Relaxed structures: antimonene on HfSe2

In the stack, the two sheets are strained by up to about 3% to share a cell.

The stack (Hf16Sb26Se32), relaxed in r2SCAN+rVV10:
74
Lattice="14.8457 0 0 -7.4229 12.8568 0 0 0 22.3371" pbc="T T F"
Se -0.001 2.143 6.982
Se 3.709 2.143 6.979
Se 7.422 2.141 6.979
Se 11.134 2.141 6.981
Se -1.855 5.356 6.982
Se 1.854 5.359 6.98
Se 5.567 5.358 6.977
Se 9.28 5.355 6.978
Se -3.71 8.571 6.982
Se 0 8.572 6.983
Se 3.712 8.573 6.98
Se 7.425 8.572 6.979
Se -5.567 11.786 6.982
Se -1.857 11.785 6.982
Se 1.856 11.785 6.982
Se 5.568 11.786 6.982
Hf 0 0 8.561
Hf 3.711 0.001 8.558
Hf 7.423 0.001 8.557
Hf 11.135 0 8.56
Hf -1.856 3.214 8.56
Hf 1.856 3.214 8.558
Hf 5.567 3.215 8.554
Hf 9.278 3.214 8.555
Hf -3.712 6.427 8.557
Hf 0 6.427 8.558
Hf 3.712 6.428 8.554
Hf 7.423 6.428 8.553
Hf -5.568 9.642 8.557
Hf -1.856 9.643 8.559
Hf 1.857 9.643 8.558
Hf 5.568 9.643 8.557
Se 1.854 1.075 10.14
Se 5.561 1.075 10.131
Se 9.274 1.07 10.135
Se 12.989 1.07 10.144
Se 0 4.287 10.14
Se 3.711 4.291 10.125
Se 7.42 4.284 10.119
Se 11.132 4.28 10.134
Se -1.855 7.497 10.14
Se 1.86 7.504 10.135
Se 5.572 7.501 10.123
Se 9.281 7.494 10.128
Se -3.712 10.713 10.14
Se -0.001 10.715 10.141
Se 3.715 10.715 10.139
Se 7.427 10.713 10.138
Sb 6.596 0.496 13.714
Sb 10.593 1.491 13.71
Sb -0.26 2.475 13.706
Sb 3.736 3.459 13.719
Sb 7.737 4.457 13.725
Sb -3.111 5.45 13.712
Sb 0.878 6.431 13.71
Sb 4.871 7.423 13.721
Sb 8.873 8.418 13.716
Sb -1.973 9.402 13.707
Sb 2.02 10.389 13.708
Sb 6.015 11.381 13.708
Sb -4.829 12.364 13.708
Sb 0.31 0.169 15.326
Sb 4.308 1.153 15.33
Sb 8.307 2.146 15.331
Sb 12.304 3.139 15.328
Sb 1.451 4.125 15.329
Sb 5.447 5.114 15.332
Sb 9.449 6.108 15.331
Sb -1.402 7.096 15.331
Sb 2.588 8.083 15.331
Sb 6.588 9.074 15.33
Sb -4.255 10.06 15.331
Sb -0.261 11.046 15.332
Sb 3.734 12.038 15.328
